Relaxed surfaces of YPd5As (P4/mmm)

Miller indices refer to the conventional cell with roughly a = 4.1 Å, c = 7.1 Å. A slab's termination, or an adsorbate's site, needn't be the most stable one. Unless it was free, the lattice is the bulk crystal's, which may come from another functional.

A (001) slab (4 As, 20 Pd and 4 Y atoms), relaxed in RPBE:
28
Lattice="5.8675 0 0 0 5.8675 0 0 0 29.7682" pbc="T T F"
As 2.934 0 8.043
Pd 1.397 1.537 9.151
Pd 4.471 1.537 9.151
Pd 1.397 4.331 9.151
Pd 4.471 4.331 9.151
Y 0 0 11.209
Pd 2.934 0 11.24
Y 2.934 2.934 11.209
Pd 0 2.934 11.281
Pd 1.473 1.461 13.393
Pd 4.395 1.461 13.393
Pd 1.473 4.406 13.393
Pd 4.395 4.406 13.393
As 2.934 0 14.902
As 0 2.934 14.866
Pd 1.461 1.473 16.375
Pd 4.406 1.473 16.375
Pd 1.461 4.395 16.375
Pd 4.406 4.395 16.375
Pd 2.934 0 18.487
Pd 0 2.934 18.528
Y 0 0 18.56
Y 2.934 2.934 18.56
Pd 1.537 1.397 20.618
Pd 4.331 1.397 20.618
Pd 1.537 4.471 20.618
Pd 4.331 4.471 20.618
As 0 2.934 21.725

A (001) slab with H added as an adsorbate (8 As, 1 H, 40 Pd and 8 Y atoms), relaxed in RPBE with the first 30 atoms held:
57
Lattice="5.8675 5.8675 0 -5.8675 5.8675 0 0 0 29.7682" pbc="T T F"
As -2.934 5.868 6.793
As 2.934 5.868 6.793
Pd -1.397 1.537 7.901
Pd 1.397 1.537 7.901
Pd -1.397 4.331 7.901
Pd 1.397 4.331 7.901
Pd -1.397 7.405 7.901
Pd 1.397 7.405 7.901
Pd -1.397 10.198 7.901
Pd 1.397 10.198 7.901
Y 0 0 9.959
Y -2.934 2.934 9.959
Pd 0 2.934 10.031
Y 2.934 2.934 9.959
Pd -2.934 5.868 9.99
Y 0 5.868 9.959
Pd 2.934 5.868 9.99
Pd 0 8.801 10.031
Pd -4.395 4.406 12.143
Pd -1.473 4.406 12.143
Pd 1.473 4.406 12.143
Pd 4.395 4.406 12.143
Pd -4.395 7.329 12.143
Pd -1.473 7.329 12.143
Pd 1.473 7.329 12.143
Pd 4.395 7.329 12.143
As 0 2.934 13.616
As 0 8.801 13.616
As -2.934 5.868 13.652
As 2.934 5.868 13.652
Pd -1.461 1.473 15.124
Pd 1.462 1.472 15.136
Pd -1.462 4.396 15.136
Pd 1.461 4.395 15.124
Pd -1.462 7.339 15.136
Pd 1.461 7.34 15.124
Pd -1.461 10.262 15.124
Pd 1.462 10.264 15.136
Pd -2.934 5.868 17.227
Pd 2.934 5.868 17.241
Pd 0 2.934 17.271
Y 2.934 2.955 17.305
Y 0.021 5.868 17.305
Y 5.846 5.868 17.305
Pd 0 8.801 17.271
Y 2.934 8.78 17.305
Pd -4.342 4.459 19.371
Pd -1.525 4.459 19.371
Pd 1.528 4.462 19.372
Pd 4.339 4.462 19.372
H -2.934 5.868 19.45
Pd -4.342 7.276 19.371
Pd -1.525 7.276 19.371
Pd 1.528 7.273 19.372
Pd 4.339 7.273 19.372
As 0 2.934 20.527
As 0 8.801 20.527

A (001) slab with H added as an adsorbate (8 As, 1 H, 40 Pd and 8 Y atoms), relaxed in RPBE with the first 30 atoms held:
57
Lattice="5.8675 5.8675 0 -5.8675 5.8675 0 0 0 29.7682" pbc="T T F"
As -2.934 5.868 6.793
As 2.934 5.868 6.793
Pd -1.397 1.537 7.901
Pd 1.397 1.537 7.901
Pd -1.397 4.331 7.901
Pd 1.397 4.331 7.901
Pd -1.397 7.405 7.901
Pd 1.397 7.405 7.901
Pd -1.397 10.198 7.901
Pd 1.397 10.198 7.901
Y 0 0 9.959
Y -2.934 2.934 9.959
Pd 0 2.934 10.031
Y 2.934 2.934 9.959
Pd -2.934 5.868 9.99
Y 0 5.868 9.959
Pd 2.934 5.868 9.99
Pd 0 8.801 10.031
Pd -4.395 4.406 12.143
Pd -1.473 4.406 12.143
Pd 1.473 4.406 12.143
Pd 4.395 4.406 12.143
Pd -4.395 7.329 12.143
Pd -1.473 7.329 12.143
Pd 1.473 7.329 12.143
Pd 4.395 7.329 12.143
As 0 2.934 13.616
As 0 8.801 13.616
As -2.934 5.868 13.652
As 2.934 5.868 13.652
Pd -1.463 1.474 15.131
Pd 1.463 1.474 15.13
Pd -1.46 4.399 15.135
Pd 1.461 4.4 15.134
Pd -1.46 7.336 15.135
Pd 1.461 7.335 15.134
Pd -1.463 10.261 15.131
Pd 1.463 10.261 15.13
Pd -0.004 2.944 17.269
Y 2.928 2.933 17.31
Pd -2.947 5.868 17.26
Y -0.003 5.868 17.339
Pd 2.946 5.868 17.261
Y 5.865 5.868 17.298
Pd -0.004 8.791 17.269
Y 2.928 8.802 17.31
Pd -4.383 4.444 19.399
Pd 4.396 4.432 19.443
Pd -1.571 4.451 19.381
Pd 1.579 4.466 19.374
Pd -4.383 7.291 19.399
Pd -1.571 7.284 19.381
Pd 1.579 7.269 19.374
Pd 4.396 7.303 19.443
H 5.484 5.868 19.666
As 0.024 3.036 20.56
As 0.024 8.699 20.56

A (001) slab with H added as an adsorbate (8 As, 1 H, 40 Pd and 8 Y atoms), relaxed in RPBE with the first 30 atoms held:
57
Lattice="5.8675 5.8675 0 -5.8675 5.8675 0 0 0 29.7682" pbc="T T F"
As -2.934 5.868 6.793
As 2.934 5.868 6.793
Pd -1.397 1.537 7.901
Pd 1.397 1.537 7.901
Pd -1.397 4.331 7.901
Pd 1.397 4.331 7.901
Pd -1.397 7.405 7.901
Pd 1.397 7.405 7.901
Pd -1.397 10.198 7.901
Pd 1.397 10.198 7.901
Y 0 0 9.959
Y -2.934 2.934 9.959
Pd 0 2.934 10.031
Y 2.934 2.934 9.959
Pd -2.934 5.868 9.99
Y 0 5.868 9.959
Pd 2.934 5.868 9.99
Pd 0 8.801 10.031
Pd -4.395 4.406 12.143
Pd -1.473 4.406 12.143
Pd 1.473 4.406 12.143
Pd 4.395 4.406 12.143
Pd -4.395 7.329 12.143
Pd -1.473 7.329 12.143
Pd 1.473 7.329 12.143
Pd 4.395 7.329 12.143
As 0 2.934 13.616
As 0 8.801 13.616
As -2.934 5.868 13.652
As 2.934 5.868 13.652
Pd -1.463 1.471 15.135
Pd 1.463 1.471 15.135
Pd -1.463 4.397 15.135
Pd 1.463 4.397 15.135
Pd -1.463 7.339 15.129
Pd 1.463 7.339 15.129
Pd -1.463 10.264 15.129
Pd 1.463 10.264 15.129
Pd 0 2.934 17.236
Pd -2.934 5.868 17.253
Y 0 5.874 17.323
Pd 2.934 5.868 17.253
Y -2.927 8.801 17.323
Pd 0 8.801 17.259
Y 2.927 8.801 17.323
Y 0 11.729 17.323
Pd -4.347 4.454 19.378
Pd -1.563 4.496 19.402
Pd 1.563 4.496 19.402
Pd 4.347 4.454 19.378
Pd -4.305 7.239 19.402
Pd 4.305 7.239 19.402
Pd -1.52 7.281 19.378
Pd 1.52 7.281 19.378
As 0 2.934 20.413
As 0 8.801 20.537
H 0 2.934 21.953

A (001) slab with O added as an adsorbate (8 As, 1 O, 40 Pd and 8 Y atoms), relaxed in RPBE with the first 30 atoms held:
57
Lattice="5.8675 5.8675 0 -5.8675 5.8675 0 0 0 29.7682" pbc="T T F"
As -2.934 5.868 6.793
As 2.934 5.868 6.793
Pd -1.397 1.537 7.901
Pd 1.397 1.537 7.901
Pd -1.397 4.331 7.901
Pd 1.397 4.331 7.901
Pd -1.397 7.405 7.901
Pd 1.397 7.405 7.901
Pd -1.397 10.198 7.901
Pd 1.397 10.198 7.901
Y 0 0 9.959
Y -2.934 2.934 9.959
Pd 0 2.934 10.031
Y 2.934 2.934 9.959
Pd -2.934 5.868 9.99
Y 0 5.868 9.959
Pd 2.934 5.868 9.99
Pd 0 8.801 10.031
Pd -4.395 4.406 12.143
Pd -1.473 4.406 12.143
Pd 1.473 4.406 12.143
Pd 4.395 4.406 12.143
Pd -4.395 7.329 12.143
Pd -1.473 7.329 12.143
Pd 1.473 7.329 12.143
Pd 4.395 7.329 12.143
As 0 2.934 13.616
As 0 8.801 13.616
As -2.934 5.868 13.652
As 2.934 5.868 13.652
Pd -1.46 1.473 15.121
Pd 1.46 1.473 15.121
Pd -1.46 4.394 15.121
Pd 1.46 4.394 15.121
Pd -1.464 7.338 15.126
Pd 1.464 7.338 15.126
Pd -1.464 10.265 15.126
Pd 1.464 10.265 15.126
Pd -2.934 5.868 17.23
Pd 2.934 5.868 17.23
Pd 0 8.801 17.238
Y 0 0.011 17.295
Y -2.923 2.934 17.295
Pd 0 2.934 17.272
Y 2.923 2.934 17.295
Y 0 5.856 17.295
Pd -4.339 4.462 19.348
Pd -1.541 4.475 19.346
Pd 1.541 4.475 19.346
Pd 4.339 4.462 19.348
Pd -4.327 7.26 19.346
Pd -1.529 7.273 19.348
Pd 1.529 7.273 19.348
Pd 4.327 7.26 19.346
As 0 2.934 20.451
As 0 8.801 20.49
O 0 8.801 22.154

A (001) slab with O added as an adsorbate (8 As, 1 O, 40 Pd and 8 Y atoms), relaxed in RPBE with the first 30 atoms held:
57
Lattice="5.8675 5.8675 0 -5.8675 5.8675 0 0 0 29.7682" pbc="T T F"
As -2.934 5.868 6.793
As 2.934 5.868 6.793
Pd -1.397 1.537 7.901
Pd 1.397 1.537 7.901
Pd -1.397 4.331 7.901
Pd 1.397 4.331 7.901
Pd -1.397 7.405 7.901
Pd 1.397 7.405 7.901
Pd -1.397 10.198 7.901
Pd 1.397 10.198 7.901
Y 0 0 9.959
Y -2.934 2.934 9.959
Pd 0 2.934 10.031
Y 2.934 2.934 9.959
Pd -2.934 5.868 9.99
Y 0 5.868 9.959
Pd 2.934 5.868 9.99
Pd 0 8.801 10.031
Pd -4.395 4.406 12.143
Pd -1.473 4.406 12.143
Pd 1.473 4.406 12.143
Pd 4.395 4.406 12.143
Pd -4.395 7.329 12.143
Pd -1.473 7.329 12.143
Pd 1.473 7.329 12.143
Pd 4.395 7.329 12.143
As 0 2.934 13.616
As 0 8.801 13.616
As -2.934 5.868 13.652
As 2.934 5.868 13.652
Pd -1.462 1.472 15.133
Pd 1.455 1.479 15.136
Pd -1.455 4.388 15.136
Pd 1.462 4.396 15.133
Pd -1.455 7.347 15.136
Pd 1.462 7.339 15.133
Pd -1.462 10.263 15.133
Pd 1.455 10.256 15.136
Pd -2.934 5.868 17.139
Pd 2.934 5.868 17.244
Pd 0 2.934 17.326
Y 2.934 2.953 17.29
Y 0.019 5.868 17.29
Y 5.849 5.868 17.29
Pd 0 8.801 17.326
Y 2.934 8.782 17.29
Pd -4.328 4.473 19.403
Pd -1.539 4.473 19.403
Pd 1.535 4.468 19.369
Pd 4.333 4.468 19.369
Pd -4.328 7.262 19.403
Pd -1.539 7.262 19.403
Pd 1.535 7.267 19.369
Pd 4.333 7.267 19.369
O -2.934 5.868 20.361
As 0 2.934 20.496
As 0 8.801 20.496
